Relaxed structures from a DFT study of interstitial B at the Σ7 (321)[-111] symmetric tilt grain boundary in CsCl-type NiAl

They can include metastable forms and reference structures, such as a clean host or a free molecule. Learned potentials proposed many of the starting structures, and made any amorphous part.

A periodic cell (Al102BNi102), relaxed in r2SCAN with the first 30 atoms held:
205
Lattice="8.267 -6.1864 0 6.6136 6.1864 0 0 0 26.4882" pbc="T T T"
Ni 4.889 -1.065 0.619
Ni 9.85 -1.065 0.619
Al 2.415 -1.02 0.623
Al 7.375 -1.02 0.623
Al 12.336 -1.02 0.623
Ni 6.543 5.121 0.619
Al 7.396 -4.945 1.087
Al 4.09 1.241 1.087
Al 9.05 1.241 1.087
Ni 1.607 1.285 1.193
Ni 6.567 1.285 1.193
Ni 11.527 1.285 1.193
Al 2.444 1.019 24.663
Al 7.404 1.019 24.663
Al 12.364 1.019 24.663
Ni 3.351 -1.249 24.97
Al 5.839 -1.201 24.968
Ni 8.311 -1.249 24.97
Al 10.8 -1.201 24.968
Ni 13.272 -1.249 24.97
Al 7.493 4.985 24.968
Ni 8.145 -5.233 25.117
Ni 4.839 0.953 25.117
Ni 9.799 0.953 25.117
Ni 6.596 -3.211 26.038
Al 9.125 -3.242 26.006
Al 5.818 2.944 26.006
Al 10.779 2.944 26.006
Ni 3.29 2.975 26.038
Ni 8.25 2.975 26.038
Ni 6.437 -2.78 2.058
Ni 11.399 -2.778 2.065
Al 4.002 -2.745 2.131
Al 8.965 -2.742 2.126
Al 5.661 3.441 2.134
Ni 8.096 3.408 2.07
Al 0.78 -0.504 2.792
Ni 3.273 -0.475 2.776
Al 5.738 -0.501 2.791
Ni 8.234 -0.467 2.768
Al 10.699 -0.498 2.789
Ni 13.196 -0.471 2.767
Ni 8.157 -4.512 3.506
Al 2.386 1.67 3.542
Ni 4.85 1.672 3.522
Ni 9.813 1.677 3.525
Al 12.304 1.673 3.541
Al 7.346 1.673 3.552
Ni 4.904 -2.296 4.344
Al 7.363 -2.286 4.298
Ni 9.859 -2.29 4.337
Al 12.325 -2.287 4.304
Al 9.021 3.898 4.32
Ni 6.557 3.892 4.353
Ni 1.605 -0.087 5.066
Al 4.078 -0.087 5.087
Ni 6.563 -0.09 5.064
Al 9.036 -0.075 5.074
Ni 11.522 -0.077 5.059
Al 13.997 -0.079 5.066
Ni 6.557 -4.056 5.827
Al 9.031 -4.07 5.816
Ni 3.25 2.121 5.836
Al 5.722 2.11 5.837
Al 10.684 2.124 5.848
Ni 8.203 2.132 5.86
Ni 3.272 -1.859 6.621
Al 5.746 -1.851 6.616
Ni 8.237 -1.866 6.574
Al 10.714 -1.841 6.598
Ni 4.931 4.334 6.58
Al 7.412 4.345 6.631
Ni 8.188 -5.817 7.341
Al 7.374 0.347 7.341
Al 2.418 0.352 7.347
Al 12.332 0.368 7.33
Ni 4.885 0.342 7.392
Ni 9.836 0.358 7.363
Al 7.393 -3.614 8.12
Ni 9.874 -3.597 8.098
Al 4.095 2.558 8.112
Ni 6.574 2.577 8.121
Al 9.053 2.564 8.149
Ni 4.918 -3.571 8.175
Ni 6.63 -1.43 8.885
Al 9.094 -1.414 8.904
Ni 11.6 -1.424 8.87
Al 5.801 4.8 8.893
Al 4.136 -1.383 8.972
Ni 8.306 4.78 8.956
Al 9.023 -5.388 9.567
Al 5.712 0.744 9.634
Ni 8.164 0.699 9.61
Ni 3.196 0.781 9.625
Al 10.673 0.772 9.582
Ni 13.111 0.789 9.587
Ni 4.997 3.059 10.349
Ni 8.259 -3.124 10.409
Al 10.74 -3.137 10.366
Al 7.48 3.029 10.396
Ni 9.942 3.072 10.439
Al 5.783 -3.074 10.475
Al 12.429 -0.971 11.249
Ni 6.721 5.22 11.212
Ni 9.968 -0.993 11.284
Al 7.44 -1.007 11.378
Al 2.55 -0.978 11.467
Al 7.427 -4.992 11.728
Al 9.09 1.207 11.733
Ni 11.541 1.239 11.725
Ni 1.608 1.261 11.726
Ni 6.621 1.265 11.724
Ni 5.067 -0.932 11.812
Al 4.128 1.327 11.777
Ni 11.478 -2.693 12.649
Al 5.883 3.4 12.605
Al 9.065 -2.845 12.732
Ni 6.663 -2.988 12.796
Al 4.134 -2.935 12.766
Ni 8.302 3.244 12.779
Ni 5.158 0.816 13.824
Ni 8.344 -5.07 13.879
Al 7.553 0.998 13.87
Al 12.472 0.982 13.871
Al 2.558 1.091 13.873
Ni 9.998 1.116 13.895
B 4.347 2.621 13.911
Al 7.437 4.965 14.335
Al 5.824 -1.367 14.389
Ni 3.322 -1.263 14.415
Al 10.681 -1.167 14.369
Ni 13.158 -1.473 14.452
Ni 8.261 -1.307 14.538
Ni 8.411 2.802 15.319
Ni 6.728 -3.451 15.373
Al 9.13 -3.423 15.421
Al 5.924 2.673 15.39
Al 10.847 2.755 15.404
Ni 3.248 2.907 15.454
Ni 6.644 0.427 16.026
Ni 1.682 0.496 16.006
Al 4.174 0.525 16.031
Ni 11.602 0.49 16.041
Al 14.087 0.461 16.033
Al 9.13 0.516 16.063
Al 2.554 -1.654 16.799
Ni 5.038 -1.676 16.811
Ni 9.99 -1.657 16.843
Ni 6.704 4.482 16.773
Al 7.502 -1.696 16.857
Al 12.481 -1.658 16.868
Al 5.839 -3.905 17.601
Ni 8.291 -3.916 17.648
Al 2.518 2.282 17.64
Ni 5.01 2.289 17.632
Al 7.504 2.274 17.58
Ni 9.962 2.317 17.622
Al 0.89 0.069 18.336
Ni 3.378 0.083 18.311
Ni 8.336 0.063 18.316
Ni 13.295 0.088 18.336
Al 5.854 0.082 18.35
Al 10.809 0.093 18.361
Al 4.199 -2.109 19.125
Ni 6.672 -2.137 19.143
Al 9.155 -2.121 19.142
Ni 11.64 -2.123 19.145
Al 5.861 4.066 19.119
Ni 8.336 4.054 19.111
Al 7.483 -4.343 19.914
Ni 9.945 -4.331 19.891
Al 4.182 1.846 19.9
Al 9.139 1.844 19.893
Ni 6.657 1.859 19.88
Ni 11.607 1.874 19.882
Al 2.578 -0.357 20.595
Al 7.54 -0.356 20.603
Al 12.499 -0.35 20.608
Ni 5.073 -0.342 20.656
Ni 10.037 -0.344 20.66
Ni 6.728 5.836 20.65
Al 5.853 -2.562 21.415
Al 10.813 -2.564 21.413
Ni 5.028 3.591 21.447
Al 7.51 3.621 21.399
Ni 9.989 3.586 21.443
Ni 8.334 -2.603 21.459
Ni 6.598 -4.764 22.183
Al 9.119 -4.8 22.237
Ni 3.292 1.421 22.17
Al 5.814 1.393 22.228
Ni 8.25 1.426 22.165
Al 10.771 1.393 22.231
Ni 1.83 -0.79 22.845
Ni 6.79 -0.782 22.85
Ni 11.752 -0.782 22.852
Al 4.251 -0.731 22.882
Al 9.212 -0.727 22.885
Al 5.906 5.453 22.882
Al 7.473 -3.128 23.74
Ni 4.987 -3.032 23.669
Ni 9.948 -3.032 23.668
Al 4.167 3.058 23.735
Al 9.126 3.057 23.735
Ni 6.641 3.158 23.662

A periodic cell (Al102BNi102), relaxed in r2SCAN with the first 30 atoms held:
205
Lattice="8.267 -6.1864 0 6.6136 6.1864 0 0 0 26.4882" pbc="T T T"
Ni 4.889 -1.065 0.619
Ni 9.85 -1.065 0.619
Al 2.415 -1.02 0.623
Al 7.375 -1.02 0.623
Al 12.336 -1.02 0.623
Ni 6.543 5.121 0.619
Al 7.396 -4.945 1.087
Al 4.09 1.241 1.087
Al 9.05 1.241 1.087
Ni 1.607 1.285 1.193
Ni 6.567 1.285 1.193
Ni 11.527 1.285 1.193
Al 2.444 1.019 24.663
Al 7.404 1.019 24.663
Al 12.364 1.019 24.663
Ni 3.351 -1.249 24.97
Al 5.839 -1.201 24.968
Ni 8.311 -1.249 24.97
Al 10.8 -1.201 24.968
Ni 13.272 -1.249 24.97
Al 7.493 4.985 24.968
Ni 8.145 -5.233 25.117
Ni 4.839 0.953 25.117
Ni 9.799 0.953 25.117
Ni 6.596 -3.211 26.038
Al 9.125 -3.242 26.006
Al 5.818 2.944 26.006
Al 10.779 2.944 26.006
Ni 3.29 2.975 26.038
Ni 8.25 2.975 26.038
Ni 6.426 -2.768 2.066
Ni 11.39 -2.775 2.076
Al 3.991 -2.73 2.131
Al 8.953 -2.737 2.138
Ni 8.085 3.418 2.059
Al 5.643 3.457 2.138
Al 0.76 -0.481 2.798
Al 5.719 -0.478 2.785
Ni 8.214 -0.454 2.758
Al 10.683 -0.49 2.791
Ni 13.178 -0.456 2.779
Ni 3.258 -0.447 2.77
Ni 8.13 -4.489 3.54
Ni 4.825 1.7 3.522
Al 7.314 1.701 3.538
Ni 9.783 1.698 3.506
Al 2.357 1.693 3.567
Al 12.279 1.696 3.553
Al 7.334 -2.25 4.31
Al 12.293 -2.255 4.334
Ni 4.866 -2.241 4.341
Al 8.985 3.938 4.308
Ni 9.831 -2.272 4.362
Ni 6.523 3.922 4.357
Al 8.976 -0.051 5.041
Ni 6.503 -0.03 5.05
Al 13.942 -0.051 5.096
Ni 1.548 -0.05 5.089
Al 4.026 -0.029 5.088
Ni 11.455 -0.043 5.062
Ni 6.514 -3.994 5.846
Ni 8.145 2.173 5.817
Al 10.633 2.175 5.826
Al 8.984 -4.032 5.872
Ni 3.186 2.18 5.882
Al 5.661 2.17 5.86
Ni 3.237 -1.8 6.602
Al 5.717 -1.761 6.613
Ni 8.201 -1.812 6.605
Al 7.344 4.38 6.636
Al 10.658 -1.796 6.654
Ni 4.861 4.37 6.67
Al 7.278 0.408 7.317
Ni 9.702 0.403 7.274
Al 12.26 0.416 7.304
Ni 8.11 -5.817 7.403
Al 2.341 0.406 7.357
Ni 4.788 0.415 7.398
Al 7.355 -3.563 8.121
Ni 4.906 -3.445 8.107
Al 8.972 2.653 8.09
Ni 9.818 -3.53 8.228
Al 4.019 2.636 8.184
Ni 6.495 2.652 8.189
Ni 8.244 4.809 8.921
Ni 6.621 -1.377 8.956
Al 4.075 -1.34 8.989
Al 9.053 -1.313 8.977
Ni 11.564 -1.312 9.005
Al 5.733 4.825 9.024
Al 10.601 1.008 9.369
Ni 8.048 0.88 9.517
Ni 13.064 0.86 9.526
Al 8.97 -5.424 9.613
Ni 3.116 0.848 9.6
Al 5.643 0.786 9.607
Ni 8.193 -3.21 10.396
Ni 9.858 3.051 10.422
Al 5.724 -3.088 10.467
Ni 4.917 3.035 10.476
Al 7.393 3.128 10.502
Al 10.684 -2.985 10.587
B 10.714 -0.643 10.678
Al 7.503 -1.101 11.465
Al 2.527 -1.048 11.462
Ni 11.523 1.036 11.617
Al 9.094 1.073 11.648
Al 7.402 -5.077 11.699
Al 4.108 1.148 11.736
Ni 1.628 1.212 11.723
Ni 6.619 1.157 11.698
Al 12.555 -1.162 11.845
Ni 5.086 -1.034 11.909
Ni 6.768 5.152 12.03
Ni 10 -1.048 12.379
Al 4.127 -3.07 12.746
Ni 6.6 -3.083 12.767
Al 9.001 -3.092 12.825
Al 5.822 3.082 12.815
Ni 8.33 3.103 12.799
Ni 3.327 3.069 12.935
Al 7.555 0.905 13.847
Ni 8.351 -5.235 13.876
Al 2.563 0.894 13.877
Ni 5.072 0.946 13.878
Al 12.463 0.942 13.86
Ni 10.002 1.012 13.893
Al 5.88 -1.35 14.348
Ni 3.4 -1.38 14.437
Ni 13.322 -1.376 14.416
Al 7.538 4.827 14.391
Ni 8.378 -1.373 14.49
Al 10.865 -1.358 14.564
Ni 6.844 -3.501 15.313
Ni 8.476 2.674 15.339
Al 9.275 -3.546 15.43
Ni 3.523 2.638 15.401
Al 5.951 2.641 15.418
Al 10.92 2.674 15.393
Ni 1.742 0.385 16.048
Ni 6.715 0.377 16.019
Al 4.241 0.398 16.064
Al 9.2 0.418 16.078
Ni 11.676 0.431 16.064
Al 14.153 0.415 16.061
Al 2.626 -1.758 16.811
Ni 5.118 -1.754 16.794
Al 7.583 -1.759 16.822
Al 12.548 -1.749 16.827
Ni 6.773 4.427 16.792
Ni 10.068 -1.766 16.862
Al 5.918 -3.959 17.587
Ni 8.375 -3.968 17.642
Al 2.605 2.203 17.616
Ni 5.07 2.22 17.638
Al 7.567 2.21 17.586
Ni 10.036 2.224 17.627
Ni 3.419 0.005 18.337
Al 5.903 0.013 18.345
Ni 8.377 0.011 18.341
Ni 13.342 0.024 18.337
Al 0.94 0.01 18.354
Al 10.863 0.021 18.365
Al 4.249 -2.175 19.121
Ni 6.723 -2.186 19.123
Al 9.202 -2.177 19.146
Ni 11.681 -2.182 19.13
Al 5.901 4.014 19.121
Ni 8.381 3.997 19.116
Al 7.522 -4.391 19.907
Ni 9.992 -4.383 19.89
Al 4.217 1.792 19.904
Ni 6.686 1.81 19.864
Al 9.178 1.795 19.897
Ni 11.648 1.817 19.876
Al 2.611 -0.406 20.604
Al 7.57 -0.401 20.607
Al 12.532 -0.398 20.606
Ni 5.107 -0.392 20.651
Ni 10.068 -0.387 20.664
Ni 6.759 5.797 20.653
Al 5.882 -2.603 21.405
Al 10.841 -2.605 21.409
Ni 5.051 3.548 21.438
Ni 10.014 3.545 21.444
Al 7.533 3.58 21.397
Ni 8.361 -2.643 21.453
Ni 6.621 -4.796 22.181
Al 9.138 -4.83 22.242
Ni 3.313 1.388 22.181
Al 5.834 1.361 22.229
Ni 8.275 1.391 22.172
Al 10.794 1.361 22.235
Ni 1.844 -0.82 22.843
Ni 6.803 -0.812 22.846
Ni 11.764 -0.813 22.847
Al 4.265 -0.764 22.874
Al 9.224 -0.761 22.879
Al 5.917 5.42 22.875
Al 7.484 -3.14 23.738
Ni 4.999 -3.043 23.666
Ni 9.958 -3.043 23.667
Al 4.18 3.046 23.734
Al 9.138 3.044 23.735
Ni 6.654 3.145 23.662

A slab (Al102BNi102), relaxed in r2SCAN with the first 30 atoms held:
205
Lattice="8.267 -6.1864 0 6.6136 6.1864 0 0 0 38.38" pbc="T T F"
Al 2.469 1.008 17.353
Al 7.429 1.008 17.353
Al 12.389 1.008 17.353
Ni 3.372 -1.266 17.664
Ni 8.333 -1.266 17.664
Ni 13.293 -1.266 17.664
Al 5.861 -1.213 17.665
Al 10.822 -1.213 17.665
Al 7.515 4.973 17.665
Ni 8.164 -5.253 17.869
Ni 4.858 0.933 17.869
Ni 9.818 0.933 17.869
Al 9.157 -3.253 18.703
Ni 6.627 -3.219 18.742
Al 5.85 2.933 18.703
Al 10.81 2.933 18.703
Ni 3.32 2.967 18.742
Ni 8.281 2.967 18.742
Ni 4.914 -1.077 19.807
Ni 9.875 -1.077 19.807
Al 2.439 -1.022 19.806
Al 7.399 -1.022 19.806
Al 12.36 -1.022 19.806
Ni 6.568 5.109 19.807
Al 7.417 -4.951 20.29
Al 4.11 1.235 20.29
Al 9.071 1.235 20.29
Ni 1.628 1.28 20.394
Ni 6.588 1.28 20.394
Ni 11.548 1.28 20.394
Al 2.548 0.943 6.489
Al 7.508 0.943 6.489
Al 12.468 0.943 6.489
Ni 8.289 -5.304 6.647
Ni 4.982 0.883 6.648
Ni 9.942 0.883 6.647
Al 5.89 -1.258 7.115
Al 10.85 -1.258 7.115
Al 7.543 4.929 7.115
Ni 3.404 -1.18 7.313
Ni 8.365 -1.18 7.313
Ni 13.325 -1.18 7.313
Al 9.19 -3.422 7.821
Al 5.884 2.764 7.821
Al 10.844 2.764 7.821
Ni 6.741 -3.414 7.938
Ni 3.434 2.773 7.938
Ni 8.395 2.773 7.938
Al 4.21 0.54 8.792
Al 9.17 0.54 8.792
Al 14.13 0.54 8.792
Ni 1.721 0.553 8.776
Ni 6.681 0.553 8.776
Ni 11.641 0.553 8.776
Al 2.572 -1.677 9.489
Ni 5.06 -1.708 9.464
Al 7.532 -1.677 9.489
Ni 10.021 -1.708 9.464
Al 12.492 -1.677 9.489
Ni 6.714 4.478 9.464
Al 5.896 -3.88 10.235
Al 2.59 2.306 10.235
Al 7.55 2.306 10.236
Ni 8.391 -3.879 10.258
Ni 5.085 2.307 10.258
Ni 10.045 2.307 10.258
Al 0.908 0.08 11.031
Ni 3.386 0.081 11.032
Al 5.868 0.08 11.032
Ni 8.346 0.081 11.032
Al 10.828 0.08 11.031
Ni 13.306 0.081 11.032
Al 4.229 -2.114 11.799
Ni 6.705 -2.129 11.773
Al 9.189 -2.114 11.799
Ni 11.666 -2.129 11.773
Al 5.882 4.072 11.799
Ni 8.359 4.057 11.773
Ni 10 -4.316 12.544
Ni 6.693 1.87 12.545
Ni 11.653 1.87 12.545
Al 7.527 -4.33 12.554
Al 4.221 1.856 12.554
Al 9.181 1.856 12.554
Al 2.592 -0.36 13.291
Al 7.552 -0.36 13.29
Al 12.512 -0.36 13.29
Ni 5.08 -0.337 13.336
Ni 10.04 -0.337 13.336
Ni 6.733 5.85 13.336
Al 5.885 -2.558 14.079
Ni 8.365 -2.602 14.127
Al 10.845 -2.558 14.079
Ni 5.058 3.584 14.128
Al 7.538 3.629 14.079
Ni 10.018 3.584 14.128
Ni 6.634 -4.76 14.835
Ni 3.327 1.426 14.834
Ni 8.288 1.426 14.835
Al 9.156 -4.796 14.897
Al 5.85 1.391 14.897
Al 10.81 1.39 14.897
Ni 1.854 -0.791 15.54
Ni 6.815 -0.791 15.54
Ni 11.775 -0.791 15.539
Al 4.277 -0.73 15.575
Al 9.237 -0.73 15.575
Al 5.93 5.457 15.575
Ni 5.026 -3.038 16.347
Ni 9.986 -3.038 16.346
Ni 6.68 3.148 16.346
Al 7.508 -3.149 16.428
Al 4.201 3.037 16.428
Al 9.162 3.037 16.428
Al 4.009 -2.752 21.327
Ni 6.446 -2.78 21.267
Al 8.968 -2.751 21.329
Ni 11.406 -2.782 21.256
Al 5.661 3.436 21.323
Ni 8.098 3.405 21.257
Al 0.785 -0.501 21.989
Ni 3.281 -0.477 21.965
Al 5.747 -0.505 21.993
Ni 8.24 -0.482 21.971
Al 10.705 -0.505 21.993
Ni 13.202 -0.478 21.967
Ni 8.155 -4.515 22.733
Ni 4.848 1.67 22.721
Al 7.344 1.666 22.749
Ni 9.808 1.667 22.729
Al 2.383 1.67 22.75
Al 12.304 1.665 22.756
Ni 4.891 -2.291 23.546
Al 7.357 -2.292 23.526
Ni 9.853 -2.292 23.547
Al 12.314 -2.29 23.509
Ni 6.545 3.9 23.534
Al 9.007 3.896 23.507
Ni 1.596 -0.086 24.278
Al 4.066 -0.079 24.286
Ni 6.553 -0.087 24.288
Al 9.024 -0.088 24.297
Ni 11.513 -0.096 24.29
Al 13.984 -0.081 24.294
Al 9.005 -4.067 25.047
Al 5.7 2.121 25.03
Ni 8.182 2.118 25.048
Al 10.658 2.107 25.035
Ni 6.527 -4.07 25.067
Ni 3.223 2.122 25.051
Ni 3.242 -1.857 25.788
Al 10.672 -1.853 25.841
Al 5.719 -1.848 25.833
Ni 8.193 -1.849 25.837
Ni 4.882 4.331 25.8
Al 7.367 4.34 25.814
Ni 8.182 -5.827 26.604
Ni 9.833 0.348 26.608
Al 12.317 0.346 26.599
Al 2.402 0.357 26.578
Ni 4.882 0.37 26.584
Al 7.362 0.358 26.592
Ni 9.815 -3.625 27.346
Al 4.037 2.571 27.338
Ni 6.515 2.571 27.318
Al 8.996 2.562 27.33
Ni 11.461 2.552 27.317
Al 7.339 -3.629 27.355
Al 4.074 -1.406 28.099
Ni 6.555 -1.392 28.147
Al 5.698 4.773 28.108
Ni 8.194 4.785 28.104
Al 9.02 -1.409 28.161
Ni 11.503 -1.414 28.163
Al 9.006 -5.38 28.892
Ni 3.236 0.793 28.881
Al 5.706 0.82 28.875
Ni 8.192 0.78 28.913
Al 10.656 0.79 28.894
Ni 13.147 0.756 28.929
Al 5.673 -3.181 29.574
Ni 8.145 -3.175 29.621
Al 10.62 -3.198 29.624
Ni 4.832 3.028 29.612
Al 7.329 3.027 29.588
Ni 9.805 3.009 29.579
Al 2.53 -0.971 30.377
Ni 4.961 -0.935 30.404
Ni 6.504 5.26 30.429
Ni 9.844 -0.938 30.473
Al 12.27 -0.951 30.589
Al 7.378 -0.928 30.576
Ni 6.538 1.333 31.062
Ni 11.458 1.316 31.074
Ni 1.508 1.097 31.223
Al 7.31 -4.966 31.306
Al 4.051 1.196 31.254
Al 8.988 1.296 31.272
Ni 6.441 -2.811 31.722
Ni 11.401 -2.861 31.765
Ni 8.053 3.616 31.782
Al 8.97 -2.811 31.899
Al 4.002 -2.725 31.896
Al 5.641 3.414 31.924
B 1.064 -0.661 31.964

A slab (Al102BNi102), relaxed in r2SCAN with the first 30 atoms held:
205
Lattice="8.267 -6.1864 0 6.6136 6.1864 0 0 0 38.38" pbc="T T F"
Al 2.469 1.008 17.353
Al 7.429 1.008 17.353
Al 12.389 1.008 17.353
Ni 3.372 -1.266 17.664
Ni 8.333 -1.266 17.664
Ni 13.293 -1.266 17.664
Al 5.861 -1.213 17.665
Al 10.822 -1.213 17.665
Al 7.515 4.973 17.665
Ni 8.164 -5.253 17.869
Ni 4.858 0.933 17.869
Ni 9.818 0.933 17.869
Al 9.157 -3.253 18.703
Ni 6.627 -3.219 18.742
Al 5.85 2.933 18.703
Al 10.81 2.933 18.703
Ni 3.32 2.967 18.742
Ni 8.281 2.967 18.742
Ni 4.914 -1.077 19.807
Ni 9.875 -1.077 19.807
Al 2.439 -1.022 19.806
Al 7.399 -1.022 19.806
Al 12.36 -1.022 19.806
Ni 6.568 5.109 19.807
Al 7.417 -4.951 20.29
Al 4.11 1.235 20.29
Al 9.071 1.235 20.29
Ni 1.628 1.28 20.394
Ni 6.588 1.28 20.394
Ni 11.548 1.28 20.394
Al 2.546 0.943 6.488
Al 7.506 0.943 6.488
Al 12.466 0.943 6.488
Ni 8.287 -5.303 6.647
Ni 4.98 0.883 6.647
Ni 9.941 0.883 6.647
Al 5.888 -1.257 7.114
Al 10.848 -1.257 7.114
Al 7.541 4.929 7.114
Ni 3.403 -1.179 7.312
Ni 8.363 -1.179 7.312
Ni 13.323 -1.179 7.312
Al 9.189 -3.422 7.821
Al 5.882 2.765 7.821
Al 10.842 2.765 7.82
Ni 6.74 -3.413 7.937
Ni 3.433 2.773 7.938
Ni 8.393 2.773 7.937
Al 4.208 0.541 8.792
Al 9.168 0.541 8.791
Al 14.128 0.541 8.791
Ni 1.72 0.553 8.776
Ni 6.68 0.553 8.776
Ni 11.64 0.553 8.776
Al 2.571 -1.677 9.488
Ni 5.059 -1.708 9.463
Al 7.531 -1.677 9.488
Ni 10.019 -1.708 9.463
Al 12.491 -1.677 9.488
Ni 6.713 4.479 9.464
Al 5.895 -3.88 10.235
Al 2.589 2.307 10.235
Al 7.549 2.306 10.235
Ni 8.39 -3.879 10.258
Ni 5.083 2.308 10.258
Ni 10.044 2.308 10.258
Al 0.907 0.08 11.031
Ni 3.385 0.081 11.032
Al 5.867 0.08 11.031
Ni 8.345 0.081 11.032
Al 10.827 0.08 11.031
Ni 13.305 0.081 11.032
Al 4.228 -2.114 11.799
Ni 6.704 -2.129 11.772
Al 9.188 -2.114 11.799
Ni 11.665 -2.129 11.773
Al 5.881 4.072 11.799
Ni 8.358 4.058 11.773
Ni 9.999 -4.316 12.545
Ni 6.692 1.87 12.544
Ni 11.652 1.87 12.544
Al 7.527 -4.33 12.554
Al 4.22 1.856 12.554
Al 9.18 1.856 12.553
Al 2.591 -0.36 13.29
Al 7.551 -0.36 13.29
Al 12.512 -0.36 13.29
Ni 5.079 -0.336 13.335
Ni 10.039 -0.336 13.335
Ni 6.733 5.85 13.335
Al 5.884 -2.558 14.078
Ni 8.364 -2.602 14.127
Al 10.844 -2.558 14.078
Ni 5.058 3.585 14.128
Al 7.538 3.629 14.078
Ni 10.018 3.585 14.127
Ni 6.634 -4.76 14.834
Ni 3.327 1.426 14.835
Ni 8.287 1.427 14.834
Al 9.156 -4.796 14.897
Al 5.849 1.391 14.897
Al 10.81 1.391 14.896
Ni 1.854 -0.791 15.54
Ni 6.814 -0.791 15.54
Ni 11.774 -0.791 15.54
Al 4.277 -0.73 15.574
Al 9.237 -0.729 15.575
Al 5.93 5.457 15.575
Ni 5.026 -3.038 16.346
Ni 9.986 -3.038 16.346
Ni 6.68 3.148 16.346
Al 7.508 -3.149 16.428
Al 4.201 3.037 16.428
Al 9.161 3.037 16.428
Al 4.009 -2.751 21.329
Ni 6.448 -2.782 21.263
Al 8.968 -2.751 21.327
Ni 11.404 -2.783 21.258
Al 5.66 3.436 21.324
Ni 8.099 3.408 21.261
Al 0.786 -0.499 21.993
Ni 3.28 -0.476 21.966
Al 5.744 -0.506 21.992
Ni 8.238 -0.48 21.968
Al 10.704 -0.503 21.992
Ni 13.202 -0.478 21.965
Ni 8.156 -4.512 22.732
Ni 4.849 1.667 22.72
Al 7.342 1.667 22.747
Ni 9.803 1.673 22.73
Al 2.384 1.67 22.758
Al 12.302 1.667 22.754
Ni 4.892 -2.291 23.548
Al 7.356 -2.289 23.52
Ni 9.85 -2.29 23.544
Al 12.311 -2.294 23.511
Ni 6.542 3.898 23.537
Al 9.008 3.903 23.516
Ni 1.587 -0.077 24.291
Al 4.059 -0.082 24.29
Ni 6.551 -0.09 24.284
Al 9.024 -0.084 24.293
Ni 11.511 -0.096 24.281
Al 13.979 -0.082 24.287
Al 5.695 2.114 25.025
Ni 8.177 2.121 25.045
Al 10.655 2.111 25.038
Ni 6.528 -4.064 25.057
Al 9.01 -4.061 25.054
Ni 3.226 2.118 25.07
Al 10.67 -1.855 25.833
Ni 3.237 -1.849 25.816
Al 5.713 -1.847 25.833
Ni 8.194 -1.845 25.825
Ni 4.881 4.319 25.804
Al 7.369 4.344 25.818
Ni 8.169 -5.822 26.58
Ni 9.822 0.345 26.608
Al 12.309 0.348 26.58
Al 2.402 0.363 26.597
Ni 4.879 0.363 26.589
Al 7.359 0.358 26.584
Ni 4.853 -3.624 27.325
Al 7.352 -3.602 27.341
Ni 6.511 2.566 27.293
Al 8.997 2.558 27.327
Ni 9.836 -3.608 27.378
Al 4.037 2.559 27.371
Al 4.059 -1.396 28.136
Ni 6.543 -1.374 28.137
Ni 11.492 -1.431 28.132
Al 5.705 4.776 28.106
Ni 8.207 4.775 28.111
Al 9.022 -1.412 28.171
Al 8.995 -5.392 28.835
Ni 3.222 0.784 28.95
Al 5.688 0.825 28.877
Ni 8.174 0.774 28.901
Al 10.653 0.789 28.873
Ni 13.159 0.811 28.852
Al 5.676 -3.164 29.575
Ni 8.171 -3.173 29.628
Al 7.328 3.007 29.562
Ni 9.804 2.995 29.582
Ni 4.838 3.052 29.648
Al 10.639 -3.198 29.734
Ni 4.912 -0.914 30.439
Al 12.355 -0.879 30.413
Ni 6.551 5.221 30.387
Al 2.423 -1.012 30.503
Ni 9.897 -0.95 30.481
Al 7.361 -0.939 30.555
Ni 11.468 1.291 31.049
Ni 1.41 1.041 31.101
Ni 6.527 1.313 31.053
Al 7.292 -4.969 31.262
Al 9.012 1.2 31.265
Al 4.069 1.25 31.287
Ni 6.435 -2.814 31.721
Ni 8.135 3.34 31.716
Al 4.023 -2.772 31.883
Al 8.909 -2.737 31.945
Ni 11.559 -2.492 31.948
Al 5.737 3.458 31.919
B 2.331 2.167 32.246
